Relaxed surfaces of Ti2VO6 (P42/mnm)

Miller indices refer to the conventional cell with roughly a = 4.6 Å, c = 9.0 Å. A slab's termination, or an adsorbate's site, needn't be the most stable one. Unless it was free, the lattice is the bulk crystal's, which may come from another functional.

A (110) slab with NH3 added as an adsorbate (H3NO72Ti24V12), relaxed in r2SCAN+U with the first 36 atoms held:
112
Lattice="8.9036 0 0 0 12.8677 0 0 0 23.7483" pbc="T T F"
O 1.464 0 6.101
O 1.454 6.434 6.129
O 4.552 0.001 6.203
O 7.624 0.002 6.208
O 4.537 6.435 6.204
O 7.623 6.436 6.193
O 0.06 1.991 7.216
O 2.948 1.975 7.197
O 6.06 1.985 7.198
O 0.058 4.448 7.224
O 6.058 4.447 7.187
O 2.94 4.46 7.203
V 0.174 6.425 7.178
O 0.057 8.426 7.221
O 2.941 8.407 7.206
O 6.056 8.423 7.185
O 0.061 10.882 7.219
O 2.947 10.891 7.194
O 6.062 10.885 7.199
V 0.199 12.86 7.164
Ti 6.113 0 7.301
Ti 3.151 6.432 7.288
Ti 6.11 6.434 7.293
Ti 3.16 12.865 7.282
Ti 1.551 3.212 7.524
V 4.502 3.219 7.454
Ti 7.452 3.213 7.522
Ti 1.551 9.644 7.524
V 4.502 9.652 7.454
Ti 7.453 9.651 7.522
O 1.387 0.001 8.612
O 1.374 6.435 8.645
O 4.462 -0.001 8.729
O 7.426 0.001 8.724
O 4.454 6.433 8.733
O 7.424 6.435 8.692
O 1.496 3.211 9.35
O 4.464 3.191 9.347
O 7.406 3.211 9.349
O 4.463 9.628 9.342
O 1.489 9.647 9.355
O 7.414 9.648 9.354
O 2.952 1.251 10.591
O 8.897 1.346 10.621
V 8.899 3.085 10.582
O 2.972 5.133 10.592
O 5.935 5.138 10.648
O 8.89 5.114 10.611
Ti 1.512 6.316 10.638
Ti 7.395 6.314 10.575
V 4.449 6.418 10.628
O 2.955 7.694 10.588
O 8.89 7.792 10.625
V 8.9 9.535 10.618
Ti 2.988 9.573 10.617
Ti 5.905 9.573 10.622
O 8.896 11.533 10.617
O 2.972 11.561 10.58
O 5.931 11.565 10.65
Ti 1.518 12.75 10.65
Ti 7.389 12.748 10.575
V 4.448 12.851 10.622
O 5.949 1.249 10.671
Ti 3.01 3.147 10.651
Ti 5.879 3.142 10.657
O 5.949 7.692 10.652
O 1.464 3.23 11.863
O 4.433 3.19 11.915
O 7.42 3.229 11.864
O 4.434 9.628 11.9
O 1.479 9.656 11.891
O 7.405 9.657 11.891
O 1.475 6.435 12.525
O 4.431 6.436 12.504
O 1.477 12.84 12.517
O 4.426 12.84 12.507
O 7.527 6.435 12.634
O 7.527 12.846 12.651
Ti 1.425 3.232 13.684
Ti 7.347 3.236 13.677
Ti 1.436 9.662 13.719
Ti 7.342 9.665 13.711
V 4.385 9.639 13.79
Ti 5.729 0.001 13.938
V 4.388 3.2 13.947
Ti 2.756 0.001 13.962
O 2.787 1.965 13.997
O 5.98 1.952 13.985
O 8.826 1.977 14.022
O 2.82 4.446 14.043
O 8.829 4.443 14.033
O 5.955 4.465 14.031
Ti 2.754 6.434 13.965
Ti 5.725 6.435 13.956
O 5.938 8.407 14.047
O 8.829 8.413 14.027
O 5.928 10.896 14.046
V 8.661 0.024 14.088
V 8.668 6.459 14.074
O 2.833 8.417 14.058
O 2.849 10.878 14.065
O 8.829 10.87 14.054
O 1.262 6.429 15.046
O 4.341 6.41 15.048
O 1.267 12.862 15.046
O 4.346 0.059 15.056
O 7.414 6.436 15.15
O 7.41 0.003 15.164
N 4.388 2.913 16.074
H 4.366 1.898 16.182
H 3.575 3.309 16.532
H 5.211 3.274 16.542
